Relaxed surfaces of MgBeS2 (I-42d)

Miller indices refer to the conventional cell with roughly a = 5.4 Å, c = 10.1 Å. A slab's termination, or an adsorbate's site, needn't be the most stable one. Unless it was free, the lattice is the bulk crystal's, which may come from another functional.

A (102) slab (12 Be, 12 Mg and 24 S atoms), relaxed in r2SCAN+rVV10:
48
Lattice="5.3525 0 0 0 14.6922 0 0 0 23.8421" pbc="T T F"
S 4.127 2.068 7.086
S 4.317 5.483 7.237
S 3.747 12.807 7.209
S 3.932 8.863 7.448
Mg 5.093 10.909 7.648
Mg 5.135 14.677 7.596
Be 5.09 3.697 7.764
Be 5.082 7.255 7.831
Mg 2.719 5.433 9.045
Mg 2.758 1.76 9.057
S 1.339 7.418 9.079
Be 2.71 9.061 9.136
S 1.638 10.901 9.147
Be 2.775 12.727 9.065
S 1.16 3.583 9.23
S 1.452 14.4 9.306
S 4.105 12.797 10.773
S 4.333 1.597 10.944
Be 0.038 3.45 11.049
S 3.802 8.968 11.019
Be 0.082 14.456 10.981
S 4.019 5.083 11.132
Mg 0.023 7.102 11.111
Mg 0.1 10.773 11.059
Mg 2.699 1.513 12.731
S 1.343 3.533 12.711
Be 2.714 5.165 12.793
Mg 2.776 12.534 12.783
S 1.126 14.339 12.823
S 1.657 7.018 12.898
Be 2.759 8.851 12.862
S 1.429 10.51 13.069
S 4.128 8.908 14.536
S 3.837 5.032 14.612
S 4.314 12.406 14.695
Be 0.034 14.247 14.706
S 4.015 1.198 14.763
Mg 0.043 3.183 14.797
Mg 0.082 6.855 14.785
Be 0.099 10.581 14.777
Be 2.405 1.36 16.011
Be 2.414 4.918 16.078
Mg 2.459 8.631 16.247
Mg 2.417 12.398 16.194
S 1.256 14.444 16.394
S 1.641 3.132 16.605
S 1.071 10.5 16.633
S 1.451 6.547 16.756

A (110) slab (6 Be, 6 Mg and 12 S atoms), relaxed in r2SCAN+rVV10:
24
Lattice="6.2961 0 0 -1.7457 6.0492 0 0 0 24.1507" pbc="T T F"
S 2.531 5.421 7.1
S -0.018 2.111 7.433
Mg 2.137 3.134 7.6
Be 6.016 0.12 7.752
S -0.798 5.121 9.032
Be -0.815 2.973 9.177
Mg 1.451 6.04 9.174
S 3.455 2.381 9.46
S 0.3 2.392 10.932
Mg -1.679 6.02 11.143
Be 2.33 3.007 11.159
S 2.343 5.137 11.28
S 3.216 2.112 12.87
Mg -0.807 2.996 13.008
Be 1.457 6.032 12.991
S -0.573 5.417 13.218
S 2.582 5.405 14.691
Mg 2.323 3.015 14.976
Be -1.688 5.997 14.973
S 0.075 2.097 15.118
Be 5.143 3.145 16.398
Mg 3.009 0.109 16.55
S -0.891 5.135 16.717
S 3.404 2.397 17.051

A (103) slab (16 Be, 16 Mg and 32 S atoms), relaxed in r2SCAN+rVV10 with the first 22 atoms held:
64
Lattice="9.8458 0 0 2.9098 10.302 0 0 0 25.6892" pbc="T T F"
S 3.427 3.204 10.93
S 4.881 8.355 10.93
Be 4.584 1.486 11.423
Be 6.039 6.637 11.423
S 6.611 2.033 11.779
S 8.066 7.184 11.779
Be 8.052 0.507 12.134
Be 9.507 5.658 12.134
S 9.937 1.365 12.628
S 11.392 6.516 12.628
Mg 3.129 4.678 12.845
Mg 4.584 9.829 12.845
S 3.843 0.576 13.2
S 5.298 5.727 13.2
Mg 6.597 3.699 13.555
Mg 8.052 8.85 13.555
S 8.908 4.436 13.772
S 10.363 9.587 13.772
Be 10.065 2.719 14.266
Be 11.52 7.87 14.266
S 2.246 3.266 14.621
S 3.701 8.417 14.621
Mg 2.687 1.061 7.371
S 3.976 3.066 7.376
S 5.637 8.909 7.352
S 9.134 7.093 8.027
S 7.874 2.027 8.082
Mg 6.744 6.916 8.065
Mg 5.586 1.61 8.28
S 2.504 5.94 8.747
Be 10.362 5.762 8.916
Be 8.875 0.607 9.038
S 1.039 0.838 9.069
Be 3.805 4.338 9.133
Be 5.383 9.537 9.303
S 5.812 5.303 9.654
S 4.438 0.13 9.814
Mg 8.934 8.558 9.93
Mg 7.483 3.544 9.969
S 9.652 4.503 10.386
S 11.102 9.57 10.397
Mg 2.615 7.496 10.586
Mg 1.14 2.531 10.777
Be 5.029 6.836 14.882
Be 3.604 1.712 15.003
S 5.512 2.643 15.503
S 7.034 7.74 15.486
Mg 7.111 0.785 15.733
Mg 8.675 5.948 15.76
S 9.224 1.865 15.968
S 10.875 6.955 16.111
Mg 2.249 4.79 16.621
S 3.077 0.381 16.69
Be 5.908 4.302 16.671
S 4.523 5.813 16.671
Be 7.509 9.333 16.704
Mg 4.496 8.482 16.897
Be 9.178 3.387 17.343
Be 10.967 8.604 17.399
S 7.661 4.675 17.552
S 9.262 9.72 17.569
Mg 0.96 1.16 17.714
S 1.054 3.528 18.34
S 2.792 9.287 18.322

A (101) slab (12 Be, 12 Mg and 24 S atoms), relaxed in r2SCAN+rVV10:
48
Lattice="5.3525 0 0 0 11.3979 0 0 0 28.4969" pbc="T T F"
S 3.514 9.746 7.003
Mg 4.712 8.007 8.069
Mg 3.984 0.393 8.224
S 3.827 5.839 8.435
Be 2.078 9.9 8.401
S 1.292 0.369 8.525
Be 5.057 4.491 9.285
S 4.374 2.578 9.449
S 1.401 8.243 9.393
Be 2.613 6.541 9.987
Be 0.231 0.937 10.276
S 1.296 4.961 10.476
S 4.146 10.785 10.565
Mg 2.732 3.091 11.172
Mg 0.054 8.898 11.338
S 3.736 7.149 11.78
S 1.2 1.453 12.017
Mg 5.333 5.419 12.489
Mg 2.779 11.097 12.51
S 4.03 3.514 13.228
S 1.399 9.255 13.327
Be 2.722 7.618 13.61
Be 0.037 1.953 13.721
S 1.651 5.881 14.185
S 4.328 0.197 14.312
Be 2.713 4.125 14.776
Be 0.045 9.859 14.887
S 4.075 8.222 15.17
S 1.353 2.565 15.268
Mg 2.657 0.659 16.008
Mg 0.103 6.379 15.986
S 3.876 4.625 16.48
S 1.06 10.327 16.716
Mg 2.73 8.578 17.159
Mg 0.056 2.987 17.325
S 1.47 6.691 17.932
S 3.972 1.117 18.021
Be 2.908 5.142 18.22
Be 5.29 10.935 18.509
S 1.698 3.5 19.048
S 4.077 9.233 19.104
Be 2.381 1.587 19.212
S 3.969 5.709 19.972
S 1.15 0.239 20.062
Be 4.754 7.576 20.096
Mg 1.308 5.685 20.272
Mg 2.036 9.469 20.428
S 0.838 7.73 21.494

A (001) slab (6 Be, 6 Mg and 12 S atoms), relaxed in r2SCAN+rVV10:
24
Lattice="5.3525 0 0 0 5.3525 0 0 0 29.4144" pbc="T T F"
S 1.281 3.445 7.102
Mg 0.284 5.186 8.24
Be 2.333 2.974 8.64
S 3.795 4.112 9.611
S 1.607 1.324 9.699
Mg 5.318 2.685 10.896
Be 2.709 0.02 10.957
S 4.027 1.094 12.207
S 1.348 4.263 12.172
Be 0.02 0 13.445
Mg 2.68 2.684 13.455
S 1.092 1.338 14.707
S 4.291 4.014 14.707
Be 0.02 2.676 15.969
Mg 2.68 5.345 15.959
S 4.027 1.582 17.207
S 1.348 3.765 17.243
Be 2.709 2.656 18.458
Mg 5.318 5.344 18.518
S 1.607 1.352 19.716
S 3.795 3.916 19.804
Be 2.333 5.055 20.775
Mg 0.284 2.843 21.174
S 1.281 4.584 22.313

A (110) slab (10 Be, 10 Mg and 20 S atoms), relaxed in r2SCAN+rVV10 with the first 16 atoms held:
40
Lattice="6.2961 0 0 -1.7457 6.0492 0 0 0 31.7203" pbc="T T F"
S 3.17 2.121 12.837
Be 3.148 0 13.022
Mg -0.873 3.025 13.022
S -0.63 5.44 13.206
S 2.518 5.44 14.73
Be 0 0 14.914
Mg 2.275 3.025 14.914
S 0.022 2.121 15.098
S -0.851 5.146 16.622
Mg 3.148 0 16.806
Be -0.873 3.025 16.806
S 3.391 2.416 16.991
S 0.243 2.416 18.514
Mg 0 0 18.699
Be 2.275 3.025 18.699
S 2.297 5.146 18.883
S 2.469 5.443 7.105
S -0.083 2.135 7.431
Mg 2.077 3.15 7.585
Be 5.957 0.144 7.751
S -0.858 5.146 9.032
Mg 3.14 0.007 9.186
Be 5.418 2.997 9.177
S 3.391 2.401 9.447
S 0.234 2.42 10.935
Mg 0.001 0 11.135
Be 2.267 3.027 11.145
S 2.286 5.153 11.298
S 3.159 2.129 20.423
Be 3.14 0.002 20.575
Mg -0.872 3.025 20.585
S -0.639 5.445 20.785
S 2.518 5.426 22.273
Mg 2.267 3.031 22.534
Be 4.545 6.021 22.544
S 0.015 2.121 22.688
Be 5.084 3.168 23.969
Mg 2.95 0.126 24.135
S -0.956 5.16 24.29
S 3.342 2.419 24.615

A (102) slab (18 Be, 18 Mg and 36 S atoms), relaxed in r2SCAN+rVV10 with the first 24 atoms held:
72
Lattice="5.3525 0 0 0 14.6922 0 0 0 29.3412" pbc="T T F"
S 1.338 3.523 12.659
Mg 2.676 1.496 12.838
Be 2.676 5.169 12.838
S 1.599 7.006 12.838
Be 2.676 8.842 12.838
Mg 2.676 12.515 12.838
S 1.077 14.352 12.838
S 1.338 10.489 13.016
S 4.014 8.919 14.492
Mg 0 3.219 14.671
S 3.754 5.056 14.671
Mg 0 6.892 14.671
Be 0 10.565 14.671
S 4.275 12.402 14.671
Be 0 14.238 14.671
S 4.014 1.193 14.849
S 1.338 14.315 16.325
Be 2.676 1.269 16.504
S 1.599 3.106 16.504
Be 2.676 4.942 16.504
Mg 2.676 8.615 16.504
S 1.077 10.452 16.504
Mg 2.676 12.288 16.504
S 1.338 6.589 16.682
S 4.04 2.062 7.116
S 4.234 5.477 7.237
S 3.678 12.818 7.227
S 3.867 8.868 7.416
Mg 5.028 10.913 7.617
Mg 5.073 14.682 7.611
Be 5.013 3.696 7.764
Be 5.008 7.253 7.801
S 1.276 7.416 9.034
Mg 2.691 1.754 9.105
Mg 2.658 5.428 9.067
Be 2.64 9.064 9.105
S 1.564 10.904 9.126
Be 2.706 12.73 9.085
S 1.092 3.581 9.219
S 1.376 14.399 9.331
S 4.014 12.808 10.81
S 4.267 1.602 10.994
Be 5.339 3.448 11.035
S 3.726 8.964 10.985
Mg 0.006 10.781 11.019
Be 0.008 14.461 11
Mg 5.313 7.111 11.058
S 3.976 5.084 11.154
S 3.976 5.027 18.188
Mg 5.313 3.001 18.283
Be 5.339 6.663 18.306
S 4.267 8.51 18.347
Be 0.008 10.343 18.341
Mg 0.006 14.023 18.322
S 3.726 1.147 18.356
S 4.014 11.996 18.531
S 1.376 10.405 20.011
S 1.092 6.53 20.122
Be 2.64 1.048 20.236
Mg 2.691 8.357 20.236
S 1.564 13.9 20.216
S 1.276 2.695 20.307
Mg 2.658 4.683 20.274
Be 2.706 12.073 20.256
Be 5.008 2.858 21.54
Be 5.013 6.416 21.577
Mg 5.073 10.122 21.731
Mg 5.028 13.89 21.724
S 3.867 1.244 21.925
S 4.234 4.634 22.104
S 3.678 11.985 22.114
S 4.04 8.049 22.225
